Relaxed structures from a DFT study of Y on Si's site in GeSi3 (P-4m2)

They can include metastable forms and reference structures, such as a clean host or a free molecule. Learned potentials proposed many of the starting structures, and made any amorphous part.

A periodic cell (Ge24Si71Y, atomic moments summing to 0.5 μB), relaxed in r2SCAN:
96
Lattice="7.7711 0 -10.9852 3.8855 11.6566 -5.4926 7.7711 3.8855 10.9852" pbc="T T T"
Si 9.733 9.719 -13.73
Si 9.711 7.791 -12.378
Si 9.653 11.592 -12.31
Si 13.674 11.587 -12.292
Ge 11.658 7.76 -10.985
Ge 11.657 11.65 -10.986
Ge 7.735 11.641 -10.924
Ge 7.774 0.378 -10.728
Si 7.754 5.862 -9.67
Si 11.632 5.814 -9.583
Si 11.658 9.704 -9.585
Si 7.723 9.733 -9.507
Si 15.562 13.608 -9.521
Y 7.761 3.054 -8.785
Si 9.689 5.781 -8.253
Si 5.791 9.747 -8.163
Si 9.714 9.694 -8.239
Si 13.595 9.713 -8.227
Si 10.02 1.784 -8.147
Si 9.822 3.829 -6.852
Si 9.695 7.741 -6.899
Si 5.823 7.767 -6.887
Si 13.583 7.775 -6.883
Si 9.707 11.647 -6.91
Si 13.598 11.657 -6.89
Si 5.7 3.847 -6.843
Si 5.745 11.711 -6.788
Ge 7.764 3.848 -5.519
Ge 7.764 7.774 -5.487
Ge 11.638 7.769 -5.492
Ge 3.901 7.87 -5.471
Ge 7.772 11.649 -5.506
Ge 11.642 11.684 -5.513
Ge 15.542 11.676 -5.487
Ge 11.717 3.892 -5.427
Si 3.877 1.945 -4.065
Si 7.77 1.925 -4.087
Si 7.769 5.816 -4.112
Si 11.658 5.848 -4.064
Si 3.89 5.926 -4.077
Si 7.77 9.721 -4.079
Si 11.614 9.746 -4.129
Si 15.527 9.735 -4.087
Si 3.903 9.871 -4.088
Si 11.712 13.607 -4.087
Si 15.562 13.615 -4.081
Si 13.545 9.773 -2.798
Si 17.495 9.767 -2.769
Si 1.94 1.932 -2.735
Si 5.826 1.939 -2.745
Si 9.705 1.944 -2.735
Si 5.836 5.822 -2.745
Si 9.703 5.822 -2.746
Si 13.592 5.838 -2.728
Si 5.831 9.71 -2.732
Si 9.708 9.723 -2.737
Si 9.8 13.601 -2.737
Si 13.632 13.619 -2.738
Si 2.004 3.929 -1.495
Si 13.523 7.839 -1.497
Si 5.829 3.879 -1.401
Si 9.703 3.886 -1.399
Si 5.836 7.766 -1.4
Si 9.701 7.773 -1.402
Si 9.715 11.663 -1.381
Si 13.571 11.679 -1.402
Si 13.672 3.967 -1.288
Ge 15.534 7.827 -0.31
Ge 3.883 3.879 -0.001
Ge 7.766 3.892 0.009
Ge 11.647 3.89 -0.006
Ge 7.767 7.774 0.018
Ge 11.645 7.775 0.002
Ge 11.65 11.678 0.031
Ge 15.518 11.728 -0.006
Ge 7.821 11.635 0.095
Si 4.026 1.925 1.388
Si 7.703 5.83 1.415
Si 11.493 5.822 1.392
Si 11.639 9.714 1.407
Si 11.644 13.621 1.445
Si 7.795 9.69 1.459
Si 13.586 9.684 2.738
Si 13.264 5.685 2.846
Si 5.782 5.833 2.761
Si 9.613 5.84 2.767
Si 9.727 9.727 2.794
Si 9.73 13.67 2.825
Si 5.842 3.886 4.095
Si 9.705 3.895 4.108
Si 9.691 7.781 4.114
Si 9.727 11.693 4.116
Ge 7.769 3.896 5.516
Ge 7.751 7.782 5.512
Ge 11.583 7.816 5.577
Si 7.763 5.841 6.914

A periodic cell (Ge24Si71Y, charge -1), relaxed in r2SCAN:
96
Lattice="7.7711 0 -10.9852 3.8855 11.6566 -5.4926 7.7711 3.8855 10.9852" pbc="T T T"
Si 9.704 9.727 -13.708
Si 9.708 7.764 -12.394
Si 9.674 11.698 -12.382
Si 13.625 11.678 -12.386
Ge 11.647 7.767 -10.989
Ge 11.65 11.664 -11.011
Y 7.77 1.109 -9.946
Si 7.758 5.757 -9.621
Si 11.635 5.826 -9.583
Si 7.777 9.658 -9.618
Si 11.657 9.725 -9.597
Si 15.513 13.583 -9.619
Si 9.683 5.812 -8.261
Si 9.708 9.7 -8.263
Si 13.597 9.71 -8.252
Si 9.786 1.964 -8.219
Si 5.854 9.717 -8.246
Si 13.592 13.595 -8.249
Si 5.809 3.893 -6.893
Si 9.717 3.892 -6.894
Si 5.831 7.764 -6.894
Si 9.705 7.763 -6.918
Si 13.594 7.773 -6.898
Si 9.709 11.649 -6.909
Si 5.905 11.706 -6.935
Si 13.601 11.656 -6.903
Ge 3.887 3.839 -5.495
Ge 7.764 3.883 -5.506
Ge 11.643 3.893 -5.496
Ge 3.89 7.667 -5.469
Ge 7.774 7.759 -5.501
Ge 11.641 7.769 -5.515
Ge 15.544 11.649 -5.499
Ge 7.794 11.678 -5.466
Ge 11.653 11.655 -5.512
Si 3.888 1.919 -4.099
Si 7.765 1.945 -4.094
Si 3.875 5.742 -4.056
Si 7.769 5.824 -4.089
Si 11.655 5.84 -4.095
Si 7.767 9.71 -4.096
Si 11.642 9.719 -4.109
Si 15.534 9.722 -4.08
Si 11.687 13.595 -4.093
Si 15.557 13.6 -4.094
Si 3.883 9.627 -4.048
Si 5.822 1.935 -2.754
Si 1.951 1.988 -2.757
Si 9.714 5.831 -2.75
Si 13.586 5.884 -2.758
Si 9.71 9.711 -2.751
Si 13.574 9.726 -2.762
Si 13.619 13.596 -2.754
Si 1.942 5.822 -2.743
Si 5.827 5.81 -2.741
Si 5.839 9.716 -2.733
Si 9.765 13.604 -2.747
Si 1.901 3.912 -1.389
Si 5.815 3.877 -1.395
Si 9.711 3.887 -1.405
Si 13.512 3.937 -1.445
Si 5.823 7.766 -1.399
Si 9.714 7.773 -1.397
Si 13.615 7.813 -1.402
Si 9.715 11.66 -1.403
Si 13.599 11.66 -1.406
Ge 3.866 3.879 -0.004
Ge 7.767 3.873 -0.006
Ge 11.627 3.911 0.032
Ge 15.523 7.638 0.023
Ge 7.768 7.756 0.001
Ge 11.662 7.769 -0.006
Ge 7.773 11.621 -0.001
Ge 15.547 11.593 -0.021
Ge 11.656 11.663 0.002
Ge 15.525 15.502 0.007
Si 3.936 1.962 1.442
Si 7.74 5.816 1.407
Si 11.604 5.856 1.446
Si 7.781 9.7 1.413
Si 11.656 9.716 1.404
Si 11.651 13.615 1.415
Si 5.802 5.827 2.74
Si 13.605 9.709 2.736
Si 9.67 13.613 2.723
Si 9.661 5.828 2.752
Si 13.532 5.863 2.762
Si 9.717 9.707 2.753
Si 5.824 3.892 4.093
Si 9.708 3.883 4.086
Si 9.707 7.77 4.101
Si 9.716 11.665 4.09
Ge 11.653 14.413 4.66
Ge 7.768 3.882 5.487
Ge 7.763 7.774 5.496
Si 7.767 5.83 6.898

A periodic cell (Ge12Si35Y, charge -1), relaxed in r2SCAN:
48
Lattice="-3.8855 -7.7711 -5.4926 3.8855 -7.7711 5.4926 -7.7711 3.8855 5.4926" pbc="T T T"
Y -4.024 -6.635 -4.485
Si -1.919 -9.646 -2.71
Si -1.949 -5.799 -2.733
Si -5.885 -5.726 -2.637
Si -1.911 -11.587 -1.41
Si -1.889 -7.702 -1.371
Si -1.925 -3.88 -1.384
Si -5.851 -7.687 -1.338
Si -5.836 -3.811 -1.334
Ge -3.837 -11.604 0.026
Ge -3.854 -7.706 0.018
Ge -3.852 -3.827 0.031
Ge 0.017 -7.847 0.064
Ge -7.786 -7.743 0.063
Ge -0.006 -3.958 0.068
Ge -7.742 -3.798 0.092
Si -0.001 -9.831 1.391
Si -3.855 -9.651 1.416
Si 0.004 -5.904 1.446
Si -7.751 -5.779 1.435
Si -3.852 -5.765 1.426
Si -3.847 -1.901 1.445
Si 0.013 -1.97 1.469
Si -7.753 -1.876 1.5
Si 1.922 -9.721 2.748
Si -1.921 -9.678 2.773
Si -5.805 -9.606 2.758
Si -5.789 -5.754 2.768
Si -1.925 -5.79 2.802
Si 1.939 -5.776 2.777
Si -5.791 -1.875 2.789
Si -1.925 -1.872 2.813
Si -5.736 -11.534 4.087
Si -5.831 -7.681 4.1
Si -1.935 -7.736 4.128
Si 1.881 -7.745 4.064
Si -5.821 -3.829 4.122
Si -1.909 -3.833 4.132
Si -5.829 0.065 4.125
Ge -7.735 2.762 4.664
Ge -7.763 -7.88 5.499
Ge -3.887 -7.744 5.528
Ge -3.869 -3.848 5.513
Ge 0.006 -7.722 5.555
Si -3.89 -5.787 6.908
Si -0.002 -5.769 6.941
Si -3.885 -1.917 6.935
Si -1.95 -5.754 8.259

A periodic cell (Ge24Si71Y, charge -1), relaxed in r2SCAN:
96
Lattice="7.7711 0 -10.9852 3.8855 11.6566 -5.4926 7.7711 3.8855 10.9852" pbc="T T T"
Si 9.7 9.721 -13.705
Si 9.705 7.759 -12.385
Si 9.678 11.692 -12.376
Si 13.624 11.665 -12.387
Ge 11.651 7.761 -10.986
Ge 11.654 11.654 -11.004
Y 7.7 1.116 -9.953
Si 7.755 5.741 -9.617
Si 11.632 5.816 -9.586
Si 7.778 9.651 -9.611
Si 11.659 9.715 -9.591
Si 15.514 13.574 -9.616
Si 9.683 5.796 -8.258
Si 9.711 9.689 -8.259
Si 13.591 13.587 -8.25
Si 9.759 1.931 -8.244
Si 5.831 5.822 -8.241
Si 5.853 9.717 -8.249
Si 13.6 9.702 -8.246
Si 5.805 3.893 -6.879
Si 9.708 3.862 -6.909
Si 9.701 7.748 -6.918
Si 5.822 7.766 -6.893
Si 13.588 7.762 -6.899
Si 9.712 11.64 -6.91
Si 5.911 11.701 -6.934
Si 13.601 11.651 -6.902
Ge 7.766 3.872 -5.503
Ge 11.633 3.878 -5.5
Ge 3.884 7.668 -5.46
Ge 7.768 7.749 -5.5
Ge 11.637 7.761 -5.512
Ge 11.654 11.647 -5.51
Ge 15.545 11.646 -5.498
Ge 7.798 11.666 -5.464
Si 3.881 1.913 -4.102
Si 7.76 1.935 -4.091
Si 7.774 5.813 -4.088
Si 11.649 5.828 -4.098
Si 7.768 9.699 -4.094
Si 11.64 9.71 -4.108
Si 15.53 9.717 -4.083
Si 11.684 13.585 -4.088
Si 15.55 13.593 -4.091
Si 3.873 5.745 -4.046
Si 3.883 9.63 -4.042
Si 5.816 1.927 -2.754
Si 13.583 5.868 -2.759
Si 13.572 9.719 -2.762
Si 5.832 5.798 -2.739
Si 9.715 5.821 -2.744
Si 5.84 9.706 -2.731
Si 9.709 9.703 -2.748
Si 17.476 9.708 -2.74
Si 9.756 13.59 -2.745
Si 13.615 13.591 -2.745
Si 1.904 3.91 -1.389
Si 5.818 3.867 -1.394
Si 9.707 3.877 -1.402
Si 13.515 3.922 -1.442
Si 5.824 7.755 -1.401
Si 9.715 7.765 -1.395
Si 13.608 7.802 -1.406
Si 9.715 11.648 -1.4
Si 13.596 11.651 -1.403
Ge 3.868 3.866 -0.002
Ge 7.765 3.866 0.002
Ge 11.625 3.903 0.033
Ge 15.52 7.634 0.017
Ge 7.767 7.75 0.002
Ge 11.66 7.766 0.002
Ge 7.771 11.612 0.002
Ge 15.541 11.584 -0.01
Ge 11.654 11.658 0.006
Ge 15.524 15.493 0.01
Si 3.926 1.948 1.443
Si 7.731 5.812 1.408
Si 11.605 5.849 1.447
Si 7.782 9.691 1.416
Si 11.655 9.713 1.409
Si 11.648 13.609 1.416
Si 5.795 5.813 2.744
Si 9.657 5.82 2.749
Si 9.671 13.601 2.727
Si 13.52 5.868 2.781
Si 9.717 9.697 2.759
Si 5.817 3.877 4.095
Si 9.704 3.881 4.091
Si 9.703 7.758 4.104
Si 9.718 11.655 4.093
Ge 11.662 14.414 4.668
Ge 7.761 3.877 5.49
Ge 11.649 7.731 5.5
Ge 7.757 7.771 5.496
Si 7.765 5.827 6.896
Si 9.717 5.87 8.23

A periodic cell (Ge12Si35Y, charge -1), relaxed in r2SCAN:
48
Lattice="-3.8855 -7.7711 -5.4926 3.8855 -7.7711 5.4926 -7.7711 3.8855 5.4926" pbc="T T T"
Y -3.32 -5.707 -3.508
Si -1.96 -9.723 -2.765
Si -5.983 -5.882 -2.789
Si -5.915 -3.947 -1.459
Si -1.936 -11.653 -1.439
Si -5.918 -7.784 -1.44
Si -1.928 -7.841 -1.385
Si -1.909 -3.833 -1.389
Ge -3.932 -7.784 -0.055
Ge -7.844 -3.917 -0.074
Ge -3.926 -3.898 -0.071
Ge 0.001 -7.84 0.035
Ge 0.005 -3.843 0.042
Si -7.778 -1.942 1.248
Si -3.923 -9.741 1.341
Si -7.81 -5.84 1.349
Si -3.885 -5.829 1.323
Si -0.019 -9.809 1.392
Si 0.004 -5.849 1.371
Si -3.904 -1.962 1.357
Si -0.003 -1.868 1.382
Si -5.829 -5.813 2.643
Si -1.986 -9.763 2.707
Si -5.862 -9.731 2.692
Si 1.921 -5.854 2.74
Si -1.949 -5.845 2.696
Si -5.893 -1.949 2.685
Si -1.96 -1.943 2.696
Si -8.589 -1.955 3.454
Si -5.896 -11.698 4.005
Si -1.955 -7.8 4.017
Si -5.866 -7.741 3.97
Si -5.881 -3.902 4.02
Si -1.969 -3.892 4.026
Si -5.88 0.005 4.032
Si 1.978 -7.787 4.093
Ge -7.754 -7.83 5.405
Ge -3.931 -7.757 5.384
Ge -0.011 -7.811 5.425
Ge -3.927 -3.903 5.429
Ge -0.02 -3.91 5.431
Ge -7.749 -11.557 5.516
Ge -3.949 -0.039 5.472
Si -0.073 -5.868 6.808
Si -3.932 -5.848 6.831
Si -3.936 -1.981 6.858
Si -5.841 -5.829 8.214
Si -1.984 -5.848 8.154

A periodic cell (Ge24Si71Y, charge -1), relaxed in r2SCAN:
96
Lattice="7.7711 0 -10.9852 3.8855 11.6566 -5.4926 7.7711 3.8855 10.9852" pbc="T T T"
Si 9.727 9.731 -13.737
Si 9.7 7.789 -12.395
Si 9.647 11.673 -12.384
Si 13.61 11.601 -12.348
Ge 7.781 3.851 -10.968
Ge 7.767 7.79 -10.977
Ge 11.645 7.766 -10.992
Ge 11.615 11.67 -10.996
Ge 7.783 0.075 -10.939
Ge 7.747 11.646 -10.948
Si 7.758 5.83 -9.615
Si 11.643 5.826 -9.581
Si 7.757 9.709 -9.566
Si 11.655 9.713 -9.593
Si 15.534 13.604 -9.573
Y 8.341 2.001 -8.956
Si 9.689 5.849 -8.256
Si 9.715 9.712 -8.24
Si 13.587 9.711 -8.226
Si 5.763 3.869 -6.896
Si 5.813 7.764 -6.906
Si 9.716 7.774 -6.886
Si 13.58 7.773 -6.883
Si 5.781 11.632 -6.912
Si 9.722 11.652 -6.895
Si 13.59 11.659 -6.892
Si 9.734 3.946 -6.848
Ge 7.732 3.877 -5.506
Ge 3.885 7.761 -5.489
Ge 7.759 7.78 -5.501
Ge 11.65 7.777 -5.467
Ge 7.745 11.627 -5.542
Ge 11.657 11.668 -5.48
Ge 15.534 11.662 -5.491
Ge 3.869 3.893 -5.447
Ge 11.669 3.948 -5.423
Si 3.876 1.939 -4.069
Si 7.768 1.945 -4.085
Si 3.877 5.842 -4.078
Si 7.77 5.834 -4.101
Si 3.883 9.723 -4.128
Si 7.771 9.718 -4.088
Si 11.652 9.725 -4.082
Si 15.529 9.721 -4.088
Si 11.689 13.602 -4.07
Si 15.557 13.606 -4.089
Si 11.677 5.879 -4.011
Si 5.813 9.699 -2.767
Si 17.481 9.741 -2.76
Si 1.935 1.948 -2.732
Si 5.824 1.94 -2.739
Si 9.708 1.948 -2.737
Si 5.831 5.832 -2.747
Si 9.702 5.839 -2.732
Si 13.62 5.851 -2.694
Si 9.71 9.716 -2.74
Si 13.59 9.72 -2.734
Si 13.627 13.606 -2.742
Si 1.902 3.927 -1.429
Si 5.835 3.889 -1.405
Si 9.707 3.892 -1.397
Si 13.628 3.894 -1.369
Si 5.829 7.774 -1.398
Si 9.7 7.779 -1.39
Si 13.625 7.795 -1.37
Si 9.687 11.661 -1.406
Si 13.597 11.667 -1.398
Ge 3.858 3.916 -0.048
Ge 7.769 3.879 0.013
Ge 11.656 3.892 -0.001
Ge 7.762 7.769 0.021
Ge 11.653 7.77 0
Ge 11.639 11.655 -0.007
Ge 7.779 11.606 0.063
Si 3.932 1.941 1.302
Si 7.734 5.822 1.411
Si 11.577 5.829 1.401
Si 11.646 9.711 1.404
Si 11.637 13.596 1.401
Si 7.786 9.67 1.47
Si 5.819 1.946 2.725
Si 13.594 9.704 2.74
Si 13.587 13.587 2.735
Si 5.804 5.83 2.759
Si 9.664 5.829 2.756
Si 13.451 5.824 2.762
Si 9.729 9.696 2.783
Si 9.703 13.611 2.765
Si 3.059 1.939 3.48
Si 5.803 3.884 4.091
Si 9.707 3.886 4.1
Si 9.712 7.761 4.119
Si 9.711 11.656 4.097
Ge 7.754 3.889 5.491
Ge 7.757 7.77 5.504
Si 7.764 5.827 6.909

A periodic cell (Ge24Si71Y, charge +1), relaxed in r2SCAN:
96
Lattice="7.7711 0 -10.9852 3.8855 11.6566 -5.4926 7.7711 3.8855 10.9852" pbc="T T T"
Si 9.723 9.705 -13.729
Si 9.723 7.781 -12.382
Si 9.652 11.583 -12.31
Si 13.669 11.596 -12.291
Ge 11.66 7.775 -10.983
Ge 11.655 11.656 -10.99
Ge 7.778 0.32 -10.771
Si 7.763 5.876 -9.664
Si 11.644 5.829 -9.59
Si 11.659 9.719 -9.58
Si 7.724 9.736 -9.509
Si 15.572 13.616 -9.516
Y 7.739 3.199 -8.707
Si 9.706 5.801 -8.258
Si 9.961 1.758 -8.209
Si 9.713 9.699 -8.244
Si 13.598 9.716 -8.231
Si 5.788 9.758 -8.16
Si 9.81 3.845 -6.862
Si 5.828 7.782 -6.88
Si 9.698 7.758 -6.895
Si 13.577 7.779 -6.889
Si 9.716 11.654 -6.912
Si 13.598 11.666 -6.896
Si 5.705 3.857 -6.838
Si 5.779 11.736 -6.793
Ge 7.764 3.86 -5.507
Ge 11.721 3.874 -5.45
Ge 7.769 7.776 -5.487
Ge 11.639 7.777 -5.492
Ge 3.899 7.877 -5.471
Ge 7.79 11.651 -5.5
Ge 11.649 11.676 -5.514
Ge 15.537 11.676 -5.49
Si 3.885 1.943 -4.079
Si 7.767 1.933 -4.087
Si 7.771 5.83 -4.102
Si 11.645 5.845 -4.084
Si 3.894 5.923 -4.081
Si 7.771 9.725 -4.079
Si 15.527 9.742 -4.088
Si 11.621 9.75 -4.113
Si 3.904 9.868 -4.052
Si 11.705 13.609 -4.092
Si 15.557 13.616 -4.082
Si 13.586 5.834 -2.756
Si 13.557 9.766 -2.788
Si 17.494 9.768 -2.782
Si 5.823 1.945 -2.748
Si 9.708 1.948 -2.746
Si 5.835 5.822 -2.747
Si 9.707 5.822 -2.748
Si 5.844 9.706 -2.722
Si 9.707 9.722 -2.739
Si 9.799 13.596 -2.731
Si 13.624 13.62 -2.741
Si 2.008 3.927 -1.502
Si 13.52 7.827 -1.497
Si 5.827 3.886 -1.399
Si 9.699 3.887 -1.402
Si 5.836 7.764 -1.395
Si 9.701 7.778 -1.399
Si 9.728 11.662 -1.379
Si 13.577 11.684 -1.401
Si 13.645 3.987 -1.29
Ge 15.537 7.751 -0.314
Ge 3.881 3.882 -0.002
Ge 7.765 3.897 0.009
Ge 11.634 3.893 0
Ge 7.769 7.783 0.017
Ge 11.646 7.775 0
Ge 11.659 11.678 0.031
Ge 15.528 11.729 -0.021
Ge 7.832 11.646 0.082
Ge 15.494 15.521 0.055
Si 4.021 1.935 1.392
Si 7.71 5.842 1.412
Si 11.507 5.832 1.399
Si 11.647 9.719 1.41
Si 11.651 13.632 1.444
Si 7.797 9.708 1.456
Si 13.59 9.698 2.745
Si 13.327 5.646 2.791
Si 5.79 5.834 2.756
Si 9.618 5.846 2.766
Si 9.732 9.734 2.789
Si 9.744 13.666 2.827
Si 5.852 3.89 4.089
Si 9.702 3.902 4.102
Si 9.679 7.791 4.112
Si 9.724 11.7 4.126
Ge 7.773 3.898 5.512
Ge 7.74 7.789 5.506
Ge 11.573 7.807 5.562
Si 7.767 5.849 6.904
Si 9.718 5.819 8.23

A periodic cell (Ge12Si35Y, charge +1), relaxed in r2SCAN:
48
Lattice="-3.8855 -7.7711 -5.4926 3.8855 -7.7711 5.4926 -7.7711 3.8855 5.4926" pbc="T T T"
Si -2.031 -5.791 -2.794
Si -6.388 -5.969 -2.281
Si -1.951 -11.65 -1.518
Si -1.92 -7.736 -1.467
Si -1.89 -3.898 -1.442
Si -5.813 -7.966 -1.314
Si -5.862 -3.902 -1.323
Ge -0.023 -15.431 -0.004
Ge -3.842 -11.677 -0.019
Ge -3.818 -7.802 -0.01
Ge -3.826 -3.887 -0.036
Ge -7.842 -3.849 0.043
Si -3.814 -5.83 1.331
Si 0.013 -1.88 1.323
Y -0.641 -13.016 1.383
Si -3.865 -9.747 1.377
Si 0.028 -9.712 1.366
Si -7.745 -5.842 1.364
Si 0.024 -5.818 1.366
Si -3.885 -1.979 1.399
Si -7.821 -1.924 1.441
Si -5.752 -5.788 2.639
Si -5.818 -9.76 2.697
Si -1.932 -9.791 2.71
Si -1.904 -5.892 2.72
Si -9.714 -5.773 2.673
Si -5.835 -1.951 2.725
Si -1.908 -2.011 2.695
Si -5.632 -7.759 3.913
Si 1.974 -7.832 4.049
Si -1.906 -3.946 4.046
Si -5.865 -11.665 4.084
Si -1.897 -7.839 4.062
Si -5.798 -3.899 4.051
Si -5.821 -0.012 4.053
Ge -7.629 -7.312 5.005
Ge -7.761 -3.859 5.438
Ge -3.831 -7.796 5.481
Ge 0.045 -7.841 5.464
Ge -3.854 -3.895 5.452
Ge -3.914 -0.057 5.512
Ge -7.748 0.029 5.482
Si -3.887 -5.835 6.831
Si -0.052 -5.89 6.854
Si -3.897 -1.997 6.898
Si -5.804 -5.856 8.188
Si -1.974 -5.826 8.22
Si -5.827 -2 8.22

A periodic cell (Ge12Si35Y, charge +1), relaxed in r2SCAN:
48
Lattice="-3.8855 -7.7711 -5.4926 3.8855 -7.7711 5.4926 -7.7711 3.8855 5.4926" pbc="T T T"
Si -5.673 -5.871 -2.85
Si -5.796 -3.947 -1.457
Si -1.955 -11.596 -1.43
Si -5.815 -7.735 -1.41
Si -1.896 -7.742 -1.337
Si -1.916 -3.766 -1.314
Ge -3.873 -11.655 0.006
Ge -0.048 -11.531 -0.04
Ge -7.736 -7.777 0.005
Ge -3.888 -7.763 0.012
Ge -7.729 -3.898 0.012
Ge -3.899 -3.876 0.022
Y 0.571 -14.048 0.944
Si -3.88 -9.716 1.404
Si -0.032 -9.706 1.405
Si -7.737 -5.84 1.4
Si -3.861 -5.828 1.405
Si -0.002 -5.809 1.424
Si -7.71 -1.934 1.439
Si -3.85 -1.943 1.413
Si 0.036 -1.906 1.52
Si -5.844 -9.709 2.734
Si -5.801 -5.831 2.738
Si -1.95 -9.732 2.76
Si -9.645 -5.758 2.767
Si -1.937 -5.828 2.768
Si -5.769 -1.962 2.772
Si -1.949 -1.933 2.792
Si -9.446 -1.837 3.019
Si -5.752 -11.727 4.008
Si 1.833 -7.779 3.983
Si -5.837 -7.766 4.088
Si -1.937 -7.792 4.089
Si -5.817 -3.908 4.099
Si -1.933 -3.888 4.105
Si -5.782 -0.004 4.088
Ge -7.833 3.133 4.969
Ge -3.886 -7.782 5.491
Ge -0.008 -7.785 5.504
Ge -7.733 -3.852 5.531
Ge -3.878 -3.893 5.497
Ge -7.708 0.063 5.524
Si -3.881 -5.844 6.874
Si 0.095 -5.837 6.88
Si -3.892 -1.95 6.884
Si -5.858 -5.857 8.163
Si -1.882 -5.897 8.155
Si -5.816 -1.885 8.23

A periodic cell (Ge12Si35Y, atomic moments summing to 0.6 μB), relaxed in r2SCAN:
48
Lattice="-3.8855 -7.7711 -5.4926 3.8855 -7.7711 5.4926 -7.7711 3.8855 5.4926" pbc="T T T"
Si -1.927 -9.656 -2.726
Si -5.857 -5.831 -2.715
Si -1.936 -5.805 -2.721
Si -1.968 -11.586 -1.408
Si -5.872 -7.741 -1.373
Si -1.928 -7.722 -1.381
Si -5.845 -3.883 -1.41
Si -1.943 -3.873 -1.401
Ge -3.899 -11.634 0.029
Ge -7.797 -7.762 0.037
Ge -3.898 -7.738 0
Ge -0.011 -7.727 0.039
Ge -3.888 -3.857 -0.01
Ge -0.015 -3.897 0.045
Ge -7.745 -3.847 0.053
Y -0.015 -13.994 0.792
Si -3.907 -9.677 1.408
Si -0.051 -9.657 1.422
Si -7.769 -5.812 1.415
Si -3.879 -5.79 1.389
Si -3.884 -1.936 1.415
Si -0.018 -5.829 1.451
Si -0.01 -1.952 1.51
Si -7.767 -1.914 1.468
Si 1.89 -9.731 2.712
Si -5.807 -5.775 2.731
Si -1.983 -9.694 2.77
Si -5.86 -9.648 2.756
Si -1.965 -5.815 2.777
Si 1.937 -5.782 2.78
Si -5.813 -1.913 2.77
Si -1.978 -1.919 2.796
Si -5.751 -11.628 4.05
Si 1.842 -7.779 4.041
Si -1.966 -7.76 4.114
Si -5.828 -7.693 4.081
Si -5.844 -3.858 4.105
Si -1.955 -3.872 4.115
Si -5.841 0.031 4.109
Ge -7.784 2.992 4.904
Ge -7.786 -7.535 5.417
Ge -3.906 -7.76 5.528
Ge -0.029 -7.76 5.534
Ge -3.905 -3.861 5.51
Si -3.921 -5.803 6.897
Si -0.003 -5.813 6.921
Si -3.917 -1.926 6.916
Si -1.96 -5.818 8.217

A periodic cell (Ge24Si71Y, atomic moments summing to 0.6 μB), relaxed in r2SCAN:
96
Lattice="7.7711 0 -10.9852 3.8855 11.6566 -5.4926 7.7711 3.8855 10.9852" pbc="T T T"
Si 9.718 7.767 -12.395
Si 9.683 11.681 -12.371
Si 13.618 11.665 -12.381
Ge 11.655 7.773 -10.988
Ge 11.653 11.661 -11.003
Y 7.794 1.525 -10.155
Si 11.644 5.833 -9.587
Si 7.765 5.916 -9.565
Si 7.796 9.724 -9.616
Si 11.658 9.727 -9.592
Si 15.507 13.585 -9.628
Si 5.862 9.688 -8.281
Si 9.771 1.934 -8.216
Si 9.709 5.829 -8.245
Si 9.718 9.711 -8.25
Si 13.599 9.709 -8.249
Si 13.594 13.593 -8.249
Si 5.914 11.658 -6.96
Si 5.828 3.872 -6.91
Si 9.716 3.885 -6.905
Si 5.83 7.774 -6.889
Si 9.716 7.771 -6.9
Si 13.595 7.772 -6.901
Si 9.708 11.666 -6.914
Si 13.596 11.655 -6.904
Ge 7.771 3.882 -5.51
Ge 11.65 3.895 -5.503
Ge 3.881 7.71 -5.486
Ge 7.777 7.764 -5.497
Ge 11.657 7.78 -5.499
Ge 7.794 11.67 -5.467
Ge 11.647 11.671 -5.515
Ge 15.538 11.656 -5.501
Si 7.768 1.947 -4.098
Si 3.887 1.954 -4.096
Si 3.896 5.774 -4.087
Si 7.775 5.824 -4.094
Si 11.659 5.839 -4.089
Si 7.775 9.71 -4.094
Si 11.643 9.739 -4.115
Si 15.539 9.72 -4.094
Si 11.681 13.606 -4.093
Si 15.547 13.601 -4.096
Si 3.886 9.628 -4.011
Si 5.824 1.95 -2.758
Si 9.718 5.831 -2.751
Si 13.611 5.872 -2.755
Si 9.717 9.713 -2.754
Si 13.575 9.742 -2.784
Si 9.755 13.601 -2.754
Si 13.613 13.604 -2.752
Si 5.835 5.819 -2.748
Si 5.855 9.717 -2.731
Si 17.459 13.613 -2.724
Si 13.51 3.888 -1.466
Si 1.942 3.935 -1.414
Si 5.825 3.885 -1.399
Si 9.711 3.887 -1.412
Si 5.829 7.768 -1.4
Si 9.72 7.774 -1.402
Si 13.593 7.833 -1.419
Si 9.712 11.659 -1.409
Si 13.6 11.666 -1.407
Ge 15.537 7.976 -0.063
Ge 3.881 3.882 -0.001
Ge 7.771 3.884 -0.005
Ge 11.63 3.904 0.025
Ge 7.775 7.764 -0.003
Ge 11.66 7.77 0.002
Ge 7.773 11.621 -0.005
Ge 11.654 11.658 -0.009
Ge 15.549 11.684 -0.022
Si 3.92 1.961 1.438
Si 7.747 5.828 1.4
Si 11.624 5.848 1.44
Si 7.778 9.703 1.411
Si 11.658 9.722 1.401
Si 11.654 13.609 1.398
Si 5.811 5.828 2.737
Si 9.672 5.831 2.739
Si 13.561 5.815 2.75
Si 9.718 9.704 2.744
Si 9.671 13.578 2.695
Si 13.591 9.716 2.75
Si 5.825 3.89 4.085
Si 9.71 3.893 4.086
Si 9.71 7.77 4.092
Si 9.706 11.656 4.086
Ge 11.654 14.637 4.888
Ge 7.767 3.886 5.482
Ge 11.641 3.891 5.501
Ge 7.766 7.778 5.483
Ge 11.664 7.751 5.468
Si 7.768 5.836 6.881
Si 9.702 5.869 8.223
Si 9.73 9.726 8.205
